Relaxed surfaces of N2O2F2Y6Se6Mg3 (P-1)

Miller indices refer to the conventional cell with roughly a = 6.7 Å, b = 6.7 Å, c = 10.2 Å, alpha = 96.3°, beta = 96.3°, gamma = 120.0°. A slab's termination, or an adsorbate's site, needn't be the most stable one. Unless it was free, the lattice is the bulk crystal's, which may come from another functional.

A (1-22) slab (8 F, 12 Mg, 8 N, 8 O, 24 Se and 24 Y atoms), relaxed in r2SCAN+rVV10:
84
Lattice="11.5576 0 0 1.9943 11.4552 0 0 0 26.0753" pbc="T T F"
F 8.114 6.554 7.828
N 7.414 2.576 7.984
O 8.79 10.351 8.075
Se 4.794 7.022 8.242
Y 6.058 0.98 8.322
Se 5.425 10.864 8.322
Se 4.071 3.194 8.384
Y 6.768 4.599 8.544
Se 11.938 3.887 8.621
Se 12.593 7.681 8.646
Y 7.398 8.655 8.584
Se 11.183 0.03 8.658
Mg 1.94 1.607 8.698
Mg 2.655 5.422 8.722
Mg 3.3 9.271 8.735
Y 9.323 2.478 8.974
Y 10.662 9.863 9.017
Y 10.044 6.095 9.122
O 9.38 8.186 9.627
N 8.689 4.506 9.671
F 7.99 0.533 9.817
F 5.478 1.059 10.591
N 6.753 8.577 10.685
O 6.066 4.885 10.76
Y 5.331 6.967 11.106
Se 2.136 1.557 11.278
Y 4.721 3.187 11.409
Mg 12.12 3.812 11.413
Se 2.763 5.42 11.353
Mg 12.787 7.627 11.445
Se 3.426 9.206 11.365
Y 6.073 10.617 11.393
Mg 13.459 11.454 11.404
Se 9.992 2.198 11.836
Y 8.06 4.435 11.772
Y 8.689 8.437 11.809
Se 11.317 9.858 11.815
Se 10.624 6.051 11.886
Y 7.421 0.648 12.04
O 6.705 2.731 12.442
N 8.016 10.481 12.508
F 7.306 6.553 12.627
F 4.826 7.055 13.449
N 4.115 3.127 13.568
O 5.426 10.877 13.633
Y 2.717 1.505 14.036
Se 1.507 7.558 14.189
Se 2.139 11.41 14.239
Se 0.814 3.75 14.26
Y 3.442 5.171 14.266
Y 4.072 9.173 14.304
Mg 10.902 5.981 14.631
Mg 10.23 2.155 14.671
Y 6.058 2.991 14.683
Se 8.705 4.403 14.711
Se 9.369 8.188 14.722
Mg 11.569 9.796 14.662
Y 7.41 10.421 14.667
Se 8.001 0.596 14.797
Y 6.8 6.641 14.969
O 6.066 8.723 15.315
N 5.379 5.031 15.39
F 4.659 1.094 15.484
F 2.148 1.62 16.258
O 2.751 5.422 16.448
N 3.443 9.103 16.404
Y 2.087 7.513 16.953
Y 1.469 3.745 17.058
Y 2.808 11.13 17.101
Mg 8.832 4.337 17.34
Mg 8.197 0.546 17.377
Se 10.512 2.123 17.418
Se 11.096 5.927 17.429
Mg 9.476 8.186 17.353
Y 4.734 4.953 17.491
Y 5.364 9.009 17.532
Se 11.751 9.722 17.455
Se 8.061 10.414 17.691
Y 4.079 1.173 17.753
Se 6.707 2.744 17.754
Se 7.337 6.587 17.833
O 3.341 3.257 18.001
N 4.718 11.032 18.092
F 4.017 7.054 18.247

A (111) slab (8 F, 12 Mg, 8 N, 8 O, 24 Se and 24 Y atoms), relaxed in r2SCAN+rVV10:
84
Lattice="11.6373 0 0 -5.7938 11.3961 0 0 0 25.9754" pbc="T T F"
O 3.828 6.839 7.907
F 7.917 6.914 7.852
N -0.026 6.891 7.967
Se 7.738 3.537 8.209
Se 3.838 3.446 8.286
Se 0.024 3.48 8.342
Y -1.78 5.728 8.405
Y 1.896 5.92 8.388
Y 5.707 5.834 8.543
Se -1.902 11.047 8.627
Se 1.976 11.068 8.592
Se 5.812 11.105 8.575
Mg 1.945 1.633 8.678
Mg 5.816 1.658 8.685
Mg 9.665 1.69 8.666
Y 0.117 8.782 8.938
Y 3.93 8.722 8.998
Y -4.025 8.925 9.027
N 5.886 7.814 9.577
F -2.048 7.827 9.669
O 1.986 7.766 9.719
O -1.995 5.231 10.569
F 2.048 5.156 10.647
N 5.756 5.148 10.685
Y 4.001 3.973 11.229
Y 7.706 4.199 11.17
Se 1.904 1.811 11.275
Se 5.858 1.791 11.328
Se 9.633 1.812 11.264
Y -0.101 4.143 11.383
Mg -1.94 11.324 11.36
Mg 1.965 11.26 11.372
Mg 5.81 11.305 11.39
Y 5.904 7.138 11.708
Se 3.906 9.446 11.829
Se -3.842 9.462 11.794
Se -0.053 9.462 11.767
Y -1.904 7.077 11.89
Y 1.808 7.291 11.866
N 0.04 6.129 12.416
F 3.761 6.126 12.481
O 7.8 6.054 12.521
F 7.847 3.487 13.494
O 3.809 3.558 13.455
N -0.069 3.484 13.559
Se 7.702 0.166 14.146
Y 9.801 2.322 14.109
Y 1.875 2.536 14.086
Se 0.024 0.15 14.209
Se 3.813 0.151 14.182
Y 5.705 2.474 14.267
Y 0.072 5.47 14.592
Se 5.75 7.822 14.648
Mg -3.882 9.685 14.615
Mg 0.004 9.704 14.586
Mg 3.849 9.748 14.604
Y 7.607 5.639 14.746
Se -1.933 7.802 14.701
Se 1.976 7.801 14.711
Y 3.902 5.414 14.805
F -2.077 4.457 15.328
N 5.853 4.465 15.291
O 1.966 4.381 15.407
F 2.019 1.786 16.306
O 9.623 1.847 16.256
N 5.722 1.799 16.399
Y 3.996 0.688 16.949
Y -0.146 0.831 17.038
Y 7.678 0.89 16.978
Mg 1.943 7.923 17.31
Mg -1.974 7.979 17.298
Mg 5.793 7.955 17.291
Se -3.92 9.962 17.348
Y 5.901 3.779 17.433
Se 0.003 9.904 17.4
Se 3.839 9.941 17.384
Y 9.712 3.693 17.587
Y 1.751 3.884 17.57
Se -0.053 6.133 17.634
Se 7.77 6.166 17.689
Se 3.87 6.076 17.767
N -0.003 2.722 18.009
F 3.691 2.699 18.124
O 7.78 2.774 18.068

A (-212) slab (8 F, 12 Mg, 8 N, 8 O, 24 Se and 24 Y atoms), relaxed in r2SCAN+rVV10:
84
Lattice="11.5524 0 0 1.9602 11.4311 0 0 0 26.0264" pbc="T T F"
F 1.479 1.804 7.913
O 2.172 5.424 7.923
N 2.878 9.336 7.857
Se 4.822 1.12 8.189
Se 5.56 4.99 8.302
Se 6.224 8.725 8.341
Y 3.086 3.519 8.446
Y 3.434 7.292 8.372
Y 4.173 10.91 8.463
Se 8.611 0.5 8.627
Se 9.3 4.29 8.633
Se 9.949 8.132 8.597
Mg 6.977 2.738 8.693
Mg 7.701 6.553 8.699
Mg 8.285 10.347 8.694
Y 11.908 5.962 8.972
Y 12.609 9.589 8.979
Y 11.015 1.936 9.06
F 0.869 3.691 9.612
O 0.334 0.068 9.651
N 1.661 7.526 9.713
N 3.5 3.362 10.567
O 4.817 10.853 10.65
F 4.283 7.175 10.744
Y 4.138 1.284 11.197
Se 6.837 2.72 11.303
Y 4.879 4.94 11.324
Se 7.513 6.55 11.299
Mg 9.746 8.157 11.343
Y 5.735 8.925 11.307
Se 8.179 10.439 11.324
Mg 9.024 4.349 11.395
Mg 8.418 0.525 11.451
Se 10.556 2.167 11.809
Se 11.19 5.877 11.8
Y 2.069 7.397 11.817
Se 11.873 9.769 11.848
Y 2.939 11.378 11.804
Y 1.707 3.608 11.886
F 3.53 9.146 12.418
N 2.349 1.538 12.541
O 2.982 5.454 12.493
O 5.48 4.875 13.533
N 6.113 8.792 13.486
F 4.932 1.183 13.608
Y 6.755 6.722 14.14
Se 8.141 0.56 14.179
Y 6.393 2.933 14.21
Se 8.824 4.452 14.226
Se 9.458 8.162 14.218
Y 7.483 10.382 14.222
Mg 10.99 5.98 14.632
Mg 11.596 9.804 14.575
Y 2.727 1.404 14.72
Mg 10.268 2.173 14.683
Se 0.948 3.78 14.727
Y 3.583 5.39 14.703
Se 1.624 7.609 14.724
Se 2.243 11.321 14.703
Y 4.324 9.045 14.829
F 4.178 3.155 15.282
O 5.605 10.908 15.377
N 4.961 6.968 15.459
N 6.8 2.803 16.314
F 7.593 6.638 16.414
O 8.128 10.262 16.376
Y 7.405 0.741 17.048
Y 8.999 8.394 16.967
Y 8.106 4.367 17.055
Mg 0.76 3.777 17.328
Mg 1.484 7.591 17.334
Mg 2.137 11.413 17.333
Se 10.065 2.198 17.429
Se 10.714 6.04 17.393
Se 11.403 9.83 17.4
Y 5.376 6.811 17.58
Y 6.249 10.85 17.563
Se 2.238 1.604 17.685
Y 5.028 3.037 17.655
Se 2.902 5.339 17.725
Se 3.64 9.209 17.837
O 6.29 4.905 18.104
F 6.983 8.525 18.113
N 5.584 0.993 18.17
